Relaxed crystal structures

La3PaO7 (Cmcm), relaxed in HSE06:
{"group": "Cmcm", "cell": {"a": 7.904, "b": 11.28, "c": 8.042}, "sites": [["La", "4a", 0, 0, 0], ["La", "8g", 0.234, 0.2633, 0.25], ["Pa", "4b", 0, 0.5, 0], ["O", "4c", 0, 0.1347, 0.25], ["O", "4c", 0, 0.4176, 0.25], ["O", "4c", 0, 0.8701, 0.25], ["O", "16h", 0.2032, 0.3771, 0.5287]]}

La3YTi4O14 (R-3m), relaxed in HSE06:
{"group": "R-3m", "cell": {"a": 7.292, "c": 17.859}, "sites": [["La", "9d", 0.5, 0, 0.5], ["Y", "3a", 0, 0, 0], ["Ti", "3b", 0, 0, 0.5], ["Ti", "9e", 0.5, 0, 0], ["O", "6c", 0, 0, 0.1189], ["O", "18h", 0.1321, 0.8679, 0.4411], ["O", "18h", 0.1337, 0.8663, 0.6902]]}
